Relaxed structures: Re3Y on amorphous Al2O3

The learned potential PET-MAD made the oxide and the electrode by melting and quenching. DFT then relaxed the atoms toward forces of 0.1 eV/Å.

A periodic stack of oxide and electrode (Al58O87Re47Y16), relaxed in r2SCAN:
208
Lattice="10.5 0 0 0 10.5 0 0 0 27.8026" pbc="T T T"
Al 2.238 6.258 0.038
O 8.67 2.429 0.108
Al 1.317 3.032 0.307
O 0.585 6.719 0.324
O 6.227 6.692 0.357
O 8.667 8.388 0.402
Al 8.178 10.182 0.416
O 3.084 2.445 0.489
O 8.835 5.817 0.51
Al 4.508 1.331 0.559
O 10.425 3.92 1.088
Al 4.936 5.738 1.103
O 0.676 1.365 1.159
Al 7.259 7.771 1.264
O 2.085 9.249 1.312
O 6.709 9.405 1.426
O 3.329 6.278 1.535
Al 10.266 5.632 1.685
O 8.386 0.65 1.932
Al 9.014 2.367 1.891
O 5.574 1.424 1.965
O 7.689 3.437 2.496
O 5.603 4.88 2.454
Al 6.678 0.102 2.721
Al 0.634 0.954 2.882
O 0.997 6.106 2.895
O 7.15 7.039 2.869
Al 1.93 9.335 2.977
Al 6.216 2.616 3.132
Al 7.483 5.18 3.052
O 9.22 5.524 3.25
Al 2.686 6.361 3.185
O 10.174 2.315 3.406
O 0.185 9.77 3.407
O 2.28 0.549 3.531
O 2.604 8.008 3.874
O 5.709 9.52 3.907
O 6.996 1.293 4.089
Al 6.203 7.813 4.135
O 4.942 3.097 4.25
Al 4.941 4.886 4.158
O 3.113 4.981 4.196
Al 10.491 6.04 4.389
O 4.922 6.65 4.536
O 6.819 4.82 4.674
Al 10.452 2.962 5.1
Al 10.339 9.3 5.117
O 0.254 7.566 5.241
Al 2.289 0.756 5.33
O 0.632 4.645 5.327
Al 5.11 10.031 5.582
Al 2.287 8.102 5.667
O 4.015 0.961 5.755
Al 7.634 1.239 5.754
O 1.229 2.017 5.768
O 8.812 2.73 5.785
O 6.624 7.925 5.81
O 8.877 10.021 5.79
Al 4.748 2.586 5.937
Al 2.427 4.841 5.926
O 1.483 9.715 5.851
Al 7.516 3.997 6.046
O 3.998 8.766 6.116
O 2.857 6.555 6.34
Al 4.72 7.139 6.317
O 6.444 2.618 6.493
O 6.54 10.489 6.514
O 3.784 3.878 6.645
Al 7.616 9.068 6.711
O 7.799 5.031 7.37
O 5.408 6.441 7.755
O 7.893 8.145 8.137
Al 7.195 6.441 8.34
Y 4.307 4.576 8.984
Y 7.955 3.419 9.087
Y 1.175 2.004 9.382
Y 2.275 8.798 9.477
Re 4.928 7.454 9.763
Re 1.361 5.198 9.911
Re 9.364 6.065 10.229
Y 8.143 8.844 10.372
Re 9.341 1.374 10.858
Re 6.864 5.91 10.903
Re 4.766 9.683 10.908
Re 6.934 1.115 11.149
Re 10.144 3.899 11.144
Re 3.243 6.449 11.144
Re 4.669 2.272 11.272
Re 2.561 3.596 11.4
Re 0.509 7.566 11.524
Re 0.454 10.028 11.544
Re 2.838 0.641 11.691
Re 7.24 3.568 11.767
Re 5.434 7.534 12.315
Re 4.607 4.63 12.539
Re 8.881 6.203 12.637
Re 2.759 8.453 12.639
Re 0.725 2.3 12.757
Re 6.248 9.979 12.967
Re 9.183 3.849 13.642
Y 8.916 0.429 13.68
Y 1.449 5.45 13.71
Re 3.242 2.348 13.842
Re 6.668 5.517 13.88
Re 10.315 8.221 13.865
Re 1.376 0.09 13.959
Re 7.485 8.026 13.987
Y 6.319 2.387 14.142
Re 4.051 10.458 14.119
Re 4.338 7.008 14.546
Re 4.35 4.47 15.162
Re 2.288 8.462 15.232
Re 8.939 6.108 15.311
Re 0.476 2.179 15.365
Re 6.496 10.089 15.574
Re 8.667 3.283 16.116
Re 2.698 0.658 16.246
Re 6.317 7.111 16.151
Re 2.568 6.031 16.314
Re 8.57 8.651 16.266
Re 0.275 10.038 16.284
Re 6.593 4.598 16.407
Re 0.343 4.722 16.387
Re 2.503 3.21 16.495
Re 4.393 9.115 16.5
Re 5.061 1.617 16.57
Re 0.35 7.375 16.603
Re 8.469 0.83 16.671
Y 4.396 4.472 18.329
Y 8.625 5.943 18.336
Y 0.278 2.331 18.381
Y 2.404 8.259 18.432
Y 6.423 9.389 18.456
Y 7.093 2.555 18.802
Y 3.908 1.128 18.998
Y 9.668 9.422 18.959
O 1.863 6.806 20.106
O 5.192 3.057 20.196
O 4.6 5.724 20.164
O 7.74 4.916 20.397
O 9.438 7.53 20.363
Al 6.215 5.629 20.853
Al 3.178 6.157 21.033
O 6.552 7.411 20.987
Al 0.417 6.878 21.09
Al 6.656 0.406 21.167
Al 9.161 3.986 21.179
O 7.949 9.708 21.211
Al 8.194 8.026 21.53
O 10.391 5.276 21.711
Al 5.443 3.041 21.913
Al 5.301 8.254 22.033
O 3.751 7.47 22.086
O 5.214 10.01 22.179
O 6.752 1.842 22.381
O 2.463 5.324 22.433
O 5.742 4.782 22.472
O 0.932 7.76 22.539
O 4.165 2.242 22.916
O 8.854 3.585 22.886
Al 0.872 4.896 23.149
O 8.694 7.563 23.164
Al 4.214 0.417 23.283
Al 2.476 6.995 23.414
O 6.079 7.595 23.456
Al 7.946 2.373 23.658
Al 5.537 5.938 23.835
O 2.501 0.685 23.896
Al 2.654 2.491 23.913
O 1.096 3.283 23.913
Al 10.287 7.587 24.036
O 0.969 6.218 24.369
O 3.946 6.216 24.541
O 2.859 8.52 24.45
O 0.06 9.394 24.522
O 9.254 1.485 24.625
Al 7.544 7.67 24.614
Al 1.747 9.834 24.774
O 5.06 0.463 24.854
O 7.604 9.485 24.989
O 6.84 2.57 25.067
O 6.748 5.999 25.149
Al 10.38 2.836 25.205
Al 9.164 10.28 25.237
Al 5.157 2.159 25.28
O 3.623 3.054 25.301
Al 4.004 7.663 25.533
O 9.18 7.366 25.607
O 9.686 4.2 25.933
O 5.515 8.32 25.983
Al 6.07 9.945 25.972
O 0.863 2.146 26.545
O 1.812 10.084 26.538
Al 6.356 5.552 26.771
O 7.029 0.515 27.047
Al 7.145 2.366 26.952
Al 3.659 3.628 27.018
O 3.054 7.597 27.019
O 9.569 10.405 26.979
O 5.262 2.378 27.075
O 7.208 4.15 27.203
O 4.696 5.03 27.282
Al 9.561 7.159 27.301
Al 0.611 0.584 27.367
O 2.145 4.543 27.395
Al 8.985 4.179 27.498
O 4.362 10.285 27.6
Al 2.955 9.281 27.666

A periodic stack of oxide and electrode (Al58O87Re47Y16), relaxed in r2SCAN:
208
Lattice="10.5 0 0 0 10.5 0 0 0 27.5678" pbc="T T T"
O 2.219 1.642 0.102
O 7.06 2.45 0.093
O 6.689 7.507 0.384
Al 8.183 1.179 0.648
O 2.077 9.649 0.686
Al 1.981 7.832 0.751
Al 0.195 9.89 0.835
O 5.037 3.619 0.906
O 3.919 7.816 0.907
Al 6.854 4.122 0.998
O 0.147 3.139 1.054
Al 1.279 4.645 1.191
O 0.259 8.207 1.536
Al 2.314 0.706 1.565
O 1.982 6.338 1.741
O 10.216 5.291 1.987
O 6.525 5.528 2.149
Al 7.045 7.188 2.144
O 8.552 0.612 2.217
O 0.718 0.477 2.277
Al 4.05 3.301 2.33
O 7.834 3.543 2.35
Al 9.575 3.681 2.337
O 2.51 4.099 2.407
O 3.578 1.533 2.625
Al 10.327 6.92 2.64
Al 4.176 8.008 2.635
O 5.909 8.374 2.882
O 8.582 7.334 3.043
Al 9.854 0.887 3.349
Al 2.359 5.588 3.461
O 3.508 9.435 3.54
Al 6.911 4.532 3.747
O 9.914 2.663 3.766
O 5.001 3.828 3.758
O 3.81 6.671 3.794
O 0.949 6.567 4.047
Al 4.019 0.652 4.081
Al 6.149 9.253 4.398
O 5.771 0.488 4.535
O 8.706 5.091 4.462
O 6.545 6.191 4.645
Al 8.229 6.837 4.819
O 9.814 10.479 4.797
O 2.382 4.3 4.944
O 7.297 3.098 5.004
Al 9.046 3.476 5.103
Al 4.977 6.645 5.223
O 7.522 8.704 5.25
Al 4.076 3.891 5.317
Al 3.178 9.103 5.332
O 4.889 8.442 5.538
O 3.195 0.35 5.626
Al 6.34 1.837 5.727
O 9.656 7.577 5.715
Al 0.806 6.952 5.762
Al 9.123 9.297 5.784
O 4.69 2.425 6.106
O 4.467 5.336 6.22
O 1.994 8.2 6.181
Al 1.295 3.93 6.379
O 10.051 3.463 6.498
O 0.897 5.61 6.846
O 7.163 1.283 7.171
O 2.205 2.682 7.223
Al 3.506 1.382 7.284
O 8.826 9.785 7.425
Y 6.281 9.346 7.606
Al 8.734 0.946 8.144
Y 9.522 5.148 8.178
Y 4.578 5.393 8.444
Y 2.224 8.768 8.485
Re 6.84 6.972 9.196
Y 6.287 2.144 9.323
Y 1.445 2.005 9.421
Y 9.052 8.862 9.54
Re 4.077 0.288 9.753
Re 4.756 8.018 9.969
Re 6.933 4.859 10.524
Re 2.758 6.436 10.515
Re 0.889 4.763 10.601
Re 9.11 1.007 10.673
Re 6.412 9.837 10.654
Re 9.168 3.412 10.808
Re 0.711 7.664 10.821
Re 9.131 6.18 10.951
Re 2.648 9.11 11.428
Y 3.925 3.832 11.593
Re 6.97 7.635 11.73
Re 5.297 0.946 12.219
Re 2.766 0.957 12.184
Re 7.043 2.76 12.235
Re 1.015 2.888 12.322
Re 0.237 10.043 12.259
Re 4.47 7.141 12.363
Re 8.005 10.106 12.608
Re 6.287 5.182 12.897
Re 9.398 7.84 12.899
Re 9.244 4.858 13.037
Re 9.306 1.964 13.299
Y 1.548 6.092 13.307
Re 5.531 9.07 13.889
Re 2.939 8.918 13.957
Re 1.069 0.867 14.292
Re 2.688 3.01 14.303
Re 5.337 3.109 14.291
Re 7.509 6.678 14.424
Re 6.902 1.026 14.496
Re 4.057 0.747 14.568
Re 7.903 3.719 14.833
Re 0.189 3.524 14.977
Re 0.192 8.964 15.021
Re 8.202 9.085 15.031
Y 4.411 6.022 15.058
Re 9.825 6.001 15.405
Re 1.852 7.46 15.973
Re 4.352 9.065 16.244
Re 1.784 4.991 16.352
Y 9.32 1.112 16.46
Re 4.032 3.524 16.481
Re 6.357 7.569 16.499
Re 1.922 10.34 16.473
Re 6.567 10.336 16.593
Re 1.701 2.358 16.69
Re 6.521 3.063 16.724
Re 7.625 5.484 16.909
Y 4.458 1.215 17.907
Y 8.763 8.099 17.91
Y 9.979 4.239 18.161
Y 4.932 5.398 18.439
Y 2.577 8.534 18.589
O 4.609 1.81 20.232
O 7.952 8.404 20.176
Al 3.19 0.447 20.36
O 10.078 3.338 20.416
O 7.5 0.857 20.461
O 4.678 4.528 20.622
O 2.072 9.58 20.599
O 9.936 0.64 20.806
Al 8.853 2.07 20.807
O 2.248 1.904 20.946
Al 8.557 9.888 20.98
Al 5.863 0.904 21.104
Al 3.687 3.108 21.119
O 4.669 10.044 21.179
Al 7.405 7.144 21.273
Al 1.024 3.106 21.413
O 5.54 7.217 21.409
Al 0.658 10.055 21.436
O 2.269 4.352 21.716
O 7.254 5.314 21.733
O 10.013 8.784 21.739
Al 5.47 5.474 21.816
Al 4.616 8.579 22.127
O 8.39 2.605 22.501
O 6.097 1.529 22.7
O 8.129 10.115 22.708
Al 8.145 4.328 22.943
O 7.919 7.497 22.944
O 3.984 2.967 22.951
O 0.608 2.789 23.146
O 1.07 10.488 23.137
Al 3.161 4.496 23.248
O 3.183 8.543 23.236
Al 9.211 8.703 23.336
O 4.708 5.431 23.447
Al 7.705 1.134 23.559
O 5.558 8.931 23.594
O 9.555 4.961 23.812
Al 1.687 9.07 24.006
Al 0.4 1.31 24.09
Al 5.07 2.014 24.081
O 0.228 8.135 24.289
Al 6.905 8.084 24.277
Al 0.458 4.085 24.354
O 7.232 4.41 24.492
O 2.039 4.939 24.548
O 3.977 0.729 24.615
O 9.278 0.88 24.642
Al 4.133 9.433 24.62
O 6.56 1.126 25.011
O 8.265 8.92 25.015
Al 5.59 5.118 25.057
O 6.496 6.77 25.404
O 1.39 1.681 25.465
O 5.015 3.39 25.476
O 2.503 9.559 25.496
Al 8.709 4.665 25.591
O 10.1 3.562 25.848
Al 0.032 7.628 25.989
Al 2.855 0.797 26.142
O 9.264 6.409 26.136
O 5.158 9.02 26.096
Al 8.987 10.268 26.069
Al 2.54 5.582 26.201
O 4.277 6.048 26.234
Al 6.019 0.081 26.348
O 1.598 7.065 26.661
Al 7.653 6.672 26.77
O 10.157 9.126 26.806
Al 0.645 2.458 27.036
O 4.661 1 27.054
Al 5.36 2.607 27.051
O 1.868 4.322 27.149
O 7.521 4.93 27.083
Al 5.016 7.523 27.086
O 7.541 10.362 27.176
O 9.831 0.971 27.377

A periodic stack of oxide and electrode (Al58O87Re47Y16), relaxed in r2SCAN:
208
Lattice="10.5 0 0 0 10.5 0 0 0 27.8682" pbc="T T T"
O 8.581 8.346 0.125
O 6.399 0.034 0.315
O 0.933 0.889 0.374
O 8.543 1.967 0.519
O 5.938 7.407 0.504
Al 6.652 5.835 0.65
Al 6.907 8.847 0.685
Al 9.642 7.121 0.838
Al 2.568 1.119 1.17
Al 10.079 1.62 1.291
O 5.155 4.935 1.388
Al 3.59 5.913 1.39
Al 2.138 8.611 1.517
O 8.195 6.269 1.628
Al 7.36 0.92 1.706
O 0.647 7.595 1.813
O 3.249 2.573 1.896
O 6.193 2.135 2.169
Al 4.912 3.255 2.264
O 2.293 5.07 2.321
O 2.378 10.197 2.341
O 3.343 7.501 2.372
O 7.194 9.488 2.366
O 9.049 0.875 2.603
O 0.594 2.39 2.631
Al 1.246 6.311 3.047
Al 8.463 5.783 3.243
Al 2.343 3.318 3.299
O 10.2 5.576 3.381
Al 10.176 1.384 3.846
O 4.196 3.873 3.786
O 8.195 4.138 3.808
Al 7.158 8.764 3.947
Al 2.194 10.467 4.159
O 2.622 1.676 4.319
O 8.082 7.187 4.261
Al 3.686 7.704 4.251
O 5.604 8.077 4.429
Al 10.07 4.186 4.53
O 1.82 7.108 4.503
O 0.394 10.373 4.521
O 1.385 4.126 4.686
O 3.177 9.263 4.96
O 7.966 9.932 5.135
O 9.962 2.497 5.161
Al 4.527 4.638 5.323
O 4.154 6.375 5.447
O 5.33 1.233 5.477
Al 7.593 3.928 5.484
Al 3.727 1.767 5.73
Al 9.707 9.689 5.744
O 6.182 4.856 5.772
O 9.085 5.041 5.917
Al 8.626 6.774 5.944
Al 6.88 0.776 6.037
Al 5.671 7.24 6.063
O 10.006 7.91 6.075
O 7.754 2.323 6.196
Al 1.242 7.161 6.201
O 3.52 3.509 6.326
Al 1.788 4.046 6.417
O 2.838 0.613 6.73
Al 9.537 2.24 6.992
O 7.253 7.155 6.955
O 4.907 8.527 7.035
Al 3.318 9.388 6.971
O 9.846 0.352 7.082
O 1.449 5.639 7.067
O 1.862 8.401 7.27
O 0.925 2.902 7.463
O 6.845 0.045 7.622
Y 1.372 0.799 8.368
Al 5.615 9.495 8.415
Y 8.508 0.117 9.162
Y 7.783 7.218 9.397
Y 1.478 7.839 9.546
Y 1.653 4.244 9.592
Y 5.12 2.042 9.78
Y 8.614 3.511 9.937
Re 3.741 10.136 9.995
Y 4.64 6.05 10.59
Re 6.06 9.516 10.944
Re 2.309 1.347 11.131
Re 0.58 9.923 11.194
Re 9.923 5.8 11.618
Re 8.665 8.894 11.635
Re 9.868 1.478 11.753
Re 7.383 5.674 11.794
Re 7.312 1.066 11.872
Re 3.468 3.552 12.143
Re 0.804 3.595 12.217
Re 6.1 3.5 12.408
Re 2.01 5.911 12.353
Y 3.412 8.888 12.435
Re 4.799 1.218 12.668
Re 8.671 3.466 12.709
Re 6.178 7.526 12.853
Re 0.64 8.015 12.916
Re 4.408 5.687 13.476
Re 2.168 1.405 13.618
Re 8.801 7.366 13.582
Re 6.468 9.824 13.742
Y 9.619 10.323 14.187
Re 10.373 5.516 14.361
Re 10.428 2.71 14.466
Re 2.159 4.129 14.647
Re 4.368 3.06 14.723
Re 2.333 6.994 14.71
Y 7.148 5.09 14.823
Re 4.196 0.238 15.011
Y 7.082 1.795 15.027
Re 4.717 8.041 15.017
Re 2.03 9.53 15.073
Re 7.497 8.194 15.623
Re 0.023 7.924 15.88
Re 1.79 1.662 16.135
Re 4.131 5.586 16.099
Re 10.217 4.042 16.597
Re 9.422 1.593 16.8
Re 1.407 5.773 16.778
Re 5.946 9.8 16.777
Re 8.896 6.259 16.865
Re 5.592 3.635 16.985
Re 6.2 6.6 17.114
Re 0.683 10.139 17.206
Re 4.443 1.344 17.308
Re 2.847 3.564 17.279
Re 8.579 9.761 17.324
Re 7.924 3.966 17.801
Y 3.332 8.427 17.763
Re 7.121 1.482 17.856
Re 2.427 0.618 18.669
Y 0.056 7.588 19.089
Y 0.436 2.435 19.22
Y 5.529 5.176 19.82
Al 8.536 10.248 19.998
Al 8.122 2.86 20.167
O 9.048 1.384 20.487
O 2.036 8.242 20.468
O 10.005 9.308 20.811
O 9.739 6.692 20.927
Al 1.311 9.877 20.873
O 6.718 3.554 21.027
O 4.888 1.16 21.104
O 3.72 5.985 21.079
O 6.978 6.259 21.131
O 7.194 9.58 21.067
Al 3.015 1.731 21.227
O 1.406 2.549 21.219
O 9.433 3.856 21.152
O 4.98 8.473 21.182
Al 8.581 5.45 21.391
Al 3.413 7.68 21.375
O 3.884 3.425 21.513
Al 5.564 10.129 21.533
Al 5.47 2.669 21.776
Al 6.699 7.89 21.833
Al 9.687 8.073 22.062
Al 0.296 3.341 22.237
Al 3.07 4.824 22.247
O 1.274 4.857 22.642
O 1.224 9.957 22.723
O 8.176 7.915 22.888
O 3.114 7.73 23.134
O 3.094 1.347 23.162
O 8.887 5.451 23.185
O 0.32 7.547 23.333
O 5.433 10.211 23.309
O 5.716 2.552 23.486
O 5.959 7.476 23.54
Al 0.09 5.836 23.595
O 0.364 2.434 23.764
O 4.008 5.155 23.778
Al 1.579 0.802 23.918
Al 1.691 8.479 23.963
Al 4.638 1.221 24.125
Al 7.549 6.483 24.082
Al 4.386 6.878 24.085
Al 5.261 3.96 24.524
O 6.504 5.151 24.715
Al 5.701 9.235 24.84
O 2.032 9.834 25.063
O 0.206 5.089 25.181
O 4.084 2.811 25.273
Al 0.38 3.171 25.434
O 8.601 6.824 25.545
O 1.882 7.129 25.494
O 4.465 7.956 25.533
O 4.948 0.226 25.598
O 7.183 9.126 25.685
O 1.412 1.557 25.758
O 9.283 3.423 26.203
Al 8.716 8.57 26.171
O 10.148 9.532 26.192
Al 9.12 5.29 26.345
Al 2.844 2.493 26.411
O 1.775 3.897 26.592
Al 1.42 5.7 26.552
Al 3.063 7.847 26.593
Al 1.134 10.298 26.598
O 6.305 2.46 26.758
Al 5.407 1.029 27.078
Al 7.837 3.049 27.177
O 7.65 4.84 27.44
O 10.354 6.007 27.523
O 3.614 1.353 27.589
O 2.891 6.365 27.675
O 2.309 9.078 27.674

A periodic stack of oxide and electrode (Al58O87Re47Y16), relaxed in r2SCAN:
208
Lattice="10.5 0 0 0 10.5 0 0 0 27.2251" pbc="T T T"
O 8.227 2.837 0.242
O 8.249 0.071 0.321
O 5.505 2.725 0.388
O 9.282 5.517 0.383
Al 5.23 4.618 0.689
Al 7.807 6.7 0.68
O 6.069 6.219 0.769
O 4.044 8.052 0.906
O 3.468 4.565 1.055
O 1.112 5.788 1.098
Al 2.465 7.109 1.068
O 4.688 0.272 1.298
Al 3.16 9.737 1.25
Al 6.905 2.659 1.427
Al 0.758 1.552 1.504
O 7.333 8.168 1.699
O 1.78 8.656 1.7
Al 5.515 7.64 1.869
O 2.182 0.608 2.045
O 1.543 3 1.986
Al 8.365 0.259 2.053
O 6.363 4.109 2.242
Al 10.11 5.834 2.2
Al 2.198 4.63 2.441
O 6.918 1.213 2.471
O 9.835 1.189 2.462
O 8.282 6.073 2.564
O 2.813 6.355 2.724
O 10.218 7.53 2.818
Al 5.413 0.28 3.024
Al 8.491 7.988 3.128
O 5.268 8.985 3.101
Al 2.563 1.977 3.277
Al 1.183 8.442 3.342
O 8.748 9.716 3.35
Al 6.826 5.376 3.384
O 5.391 6.497 3.42
O 0.541 4.997 3.466
O 3.144 3.68 3.742
O 4.146 1.219 3.878
Al 10.1 0.432 4.147
Al 3.648 6.794 4.232
O 1.145 1.553 4.411
O 2.615 8.266 4.399
O 7.562 7.672 4.657
Al 5.961 8.51 4.704
O 0.412 9.389 4.67
O 6.231 10.265 4.912
O 7.534 4.925 4.961
Al 0.763 5.348 5.177
O 8.99 0.978 5.437
Al 3.568 4.152 5.415
O 2.59 5.653 5.358
Al 4.347 1.307 5.674
O 10.133 6.687 5.686
O 4.649 7.735 5.707
Al 7.253 0.823 5.837
O 6.031 2.144 5.88
Al 1.276 2.316 5.996
Al 8.162 6.49 5.953
O 3.075 2.593 6.128
O 5.124 4.657 6.059
Al 3.162 8.819 6.055
Al 6.724 3.815 6.156
O 0.376 3.892 6.156
Al 0.253 8.35 6.172
O 3.69 10.402 6.387
O 1.8 8.225 7.042
O 0.602 1.189 7.146
O 9.575 9.185 7.111
Al 9.491 0.452 7.183
O 8.107 3.401 7.242
O 7.674 0.471 7.517
Al 9.767 4.024 7.711
Y 5.29 6.224 7.79
Y 8.051 8.956 8.813
Y 1.534 1.08 9.156
Y 7.338 2.12 9.157
Y 1.854 7.414 9.293
Re 3.39 3.656 9.418
Re 0.878 4.188 9.789
Re 9.232 5.546 10.018
Re 5.538 4.596 10.291
Re 4.55 7.141 10.528
Re 4.614 1.909 10.708
Re 9.477 0.289 10.821
Re 9.829 7.758 10.968
Re 3.59 9.745 11.013
Re 6.324 -0.001 11.064
Re 6.969 7.196 11.105
Re 9.747 2.821 11.15
Re 3.066 5 11.396
Re 7.664 4.275 11.555
Re 1.093 9.545 11.551
Re 0.517 5.578 11.99
Y 2.068 2.072 12.245
Re 8.234 9.056 12.356
Re 7.373 1.702 12.491
Re 5.296 8.667 12.568
Re 2.904 7.245 12.665
Re 5.152 3.429 12.848
Re 5.63 5.931 12.908
Re 4.648 0.808 13.116
Re 8.509 6.373 13.079
Re 0.399 7.832 13.424
Re 9.924 3.718 13.464
Re 2.784 9.682 13.717
Re 2.139 4.629 13.841
Y 10.11 0.479 13.931
Re 6.796 10.291 14.113
Re 7.467 4.176 14.183
Re 3.41 2.603 14.908
Re 4.739 7.683 14.877
Re 8.688 8.427 14.995
Re 4.843 4.779 15.149
Re 6.158 2.224 15.221
Re 2.334 6.803 15.267
Re 6.986 6.564 15.364
Re 0.811 2.837 15.593
Y 9.963 5.73 15.644
Re 2.13 0.482 15.712
Re 4.754 0.212 15.869
Re 8.744 2.602 15.937
Re 0.498 8.675 15.969
Re 8.097 0.053 16.262
Re 2.308 4.688 16.527
Re 3.079 8.861 16.672
Re 6.264 8.901 16.677
Re 7.087 4.334 16.905
Y 4.782 6.372 17.634
Y 3.955 2.731 17.661
Y 0.086 0.505 17.75
Y 1.447 7.036 18.3
Y 8.305 7.58 18.319
Y 6.985 1.542 18.519
Y 9.963 4.02 18.527
Y 4.407 9.699 18.97
O 9.998 6.178 19.118
Al 6.861 4.707 19.284
O 0.047 0.23 20.136
O 10.463 2.976 20.614
O 1.156 7.909 20.748
O 8.785 7.891 20.75
O 3.01 10.261 20.708
O 7.896 1.835 20.779
Al 10.171 6.727 20.8
Al 1.294 9.703 20.784
Al 3.968 1.558 20.921
O 7.509 4.499 20.911
Al 9.606 1.466 21.006
O 1.282 5.525 21.124
O 5.216 2.913 21.405
O 2.702 2.89 21.604
Al 1.177 3.802 21.556
O 6.389 6.938 21.691
Al 6.938 3.015 21.879
Al 2.292 6.793 21.89
O 3.689 7.995 22.015
Al 7.668 8.185 22.085
O 9.472 5.792 22.192
Al 4.028 3.827 22.333
O 3.723 5.547 22.268
Al 7.646 5.663 22.327
Al 4.914 6.828 22.626
Al 3.312 9.688 22.556
O 7.281 9.725 22.634
O 1.494 9.909 22.563
O 4.241 0.704 22.691
O 9.655 0.907 22.777
O 6.798 4.4 23.229
O 0.761 4.088 23.293
Al 8.003 0.527 23.44
O 6.846 1.834 23.353
O 1.361 7.018 23.532
Al 0.062 5.74 23.566
O 7.945 7.168 23.584
Al 0.539 0.271 23.718
Al 5.164 1.639 23.883
O 4.545 3.32 23.965
O 5.42 6.471 24.29
O 3.397 8.975 24.33
O 1.31 1.633 24.566
Al 5.691 4.686 24.71
Al 0.631 3.252 24.828
Al 1.825 8.199 24.895
Al 6.994 7.054 25.082
O 0.883 9.72 25.125
O 8.425 0.245 25.166
O 9.985 5.524 25.209
O 9.489 2.936 25.412
O 5.05 0.783 25.464
Al 4.498 9.553 25.576
O 7.206 5.205 25.707
O 6.11 8.829 25.651
O 1.511 4.258 26.035
Al 1.748 0.707 26.083
Al 8.691 4.369 26.231
O 4.619 4.591 26.15
Al 7.709 9.447 26.267
O 1.767 7.174 26.366
O 8.131 7.708 26.404
Al 9.04 1.471 26.495
Al 0.615 5.777 26.593
O 2.952 2.085 26.675
Al 3.088 3.854 26.687
O 3.075 10.072 26.671
O 0.293 1.176 27.068
Al 4.511 1.373 27.121
